Relaxed surfaces of VO2 (C2/m)

Miller indices refer to the conventional cell with roughly a = 14.9 Å, b = 3.6 Å, c = 12.1 Å, beta = 118.8°. A slab's termination, or an adsorbate's site, needn't be the most stable one. Unless it was free, the lattice is the bulk crystal's, which may come from another functional.

A (311) slab (80 O and 40 V atoms, net moment 40 μB), relaxed in r2SCAN:
120
Lattice="9.2783 0 0 2.4659 12.3775 0 0 0 28.0468" pbc="T T F"
O 3.877 10.099 7.56
O 3.816 0.326 7.846
O 5.861 2.963 8.062
O 10.261 9.621 8.079
V 5.045 11.436 8.348
O 2.692 7.562 8.401
V 2.251 10.657 8.542
V 4.677 1.75 8.563
O 3.436 12.237 8.775
O 8.337 1.852 8.974
O 9.226 6.888 8.965
V 4.208 8.742 8.972
O 3.514 2.638 9.317
V 10.342 8.082 9.255
O 1.853 4.821 9.362
O 5.48 10.22 9.413
V 7.063 2.856 9.528
O 4.876 7.279 9.47
V 3.207 6.161 9.624
O 5.804 1.155 9.727
O 8.245 4.383 9.697
O 2.832 9.603 9.966
O 10.541 11.614 9.967
V 9.369 0.906 10.227
V 9.495 5.369 10.221
O 1.297 2.072 10.553
O 7.831 10.99 10.602
V 2.446 3.465 10.709
O 1.876 7.023 10.699
O 9.641 8.972 10.849
O 3.931 5.022 10.89
V 8.926 12.222 10.929
O 6.309 3.327 11.226
O 7.968 1.371 11.423
O 6.899 8.347 11.549
V 11.369 10.637 11.487
O 3.174 11.85 11.64
O 1.129 4.437 11.692
O 8.821 6.295 11.792
V 8.031 9.526 11.77
O 3.57 2.823 12.051
V 4.942 4.341 12.225
V 10.484 7.898 12.277
O 5.652 0.781 12.407
O 6.126 5.784 12.426
O 9.768 11.228 12.372
O 2.303 9.114 12.621
V 7.193 2.422 12.704
V 7.315 6.883 12.826
O 2.993 0.22 12.978
O 8.357 3.539 13.093
V 4.053 1.485 13.246
O 8.886 8.509 13.22
V 9.562 5.014 13.251
O 7.389 10.508 13.31
O 1.611 6.535 13.47
O 5.653 3.045 13.672
O 4.003 4.945 13.813
O 4.732 9.842 13.918
V 8.961 12.152 13.893
O 7.525 1.046 14.129
O 8.255 5.943 14.234
V 5.763 11.113 14.153
O 6.604 7.843 14.374
O 1.369 4.353 14.577
O 4.869 0.38 14.737
O 3.372 2.379 14.827
V 2.695 5.873 14.796
V 8.205 9.403 14.801
O 3.901 7.349 14.954
O 9.264 10.668 15.069
V 4.942 4.005 15.221
V 5.065 8.466 15.342
O 0.676 1.774 15.426
O 6.132 5.104 15.621
O 6.606 10.107 15.639
O 4.955 12.037 15.674
V 1.774 2.99 15.77
V 7.316 6.547 15.822
O 8.688 8.065 15.995
V 4.226 1.362 16.277
O 3.437 4.593 16.255
O 1.85 6.451 16.354
O 11.549 11.415 16.407
O 5.359 2.541 16.498
V 0.889 0.251 16.56
O 4.289 9.517 16.624
O 5.949 7.561 16.821
V 5.797 11.043 17.118
O 2.617 1.916 17.197
O 8.326 5.866 17.156
O 1.103 3.865 17.348
V 9.812 7.423 17.338
O 6.892 12.276 17.445
O 10.96 8.815 17.494
V 2.763 5.519 17.826
V 2.888 9.982 17.82
O 9.425 1.285 18.081
O 4.182 11.651 18.08
O 4.013 6.505 18.349
O 6.453 9.733 18.32
V 9.05 4.727 18.423
V 5.195 8.032 18.519
O 6.778 0.668 18.634
O 7.382 3.609 18.577
O 10.404 6.067 18.685
O 8.744 8.25 18.729
V 1.915 2.806 18.792
V 8.05 2.146 19.075
O 3.032 3.999 19.082
O 3.921 9.036 19.073
O 11.288 11.029 19.272
V 0.729 0.23 19.505
V 7.58 9.137 19.483
O 9.565 3.326 19.646
V 9.679 11.83 19.699
O 1.997 1.267 19.967
O 6.396 7.925 19.985
O 8.442 10.562 20.201
O 8.38 0.789 20.486
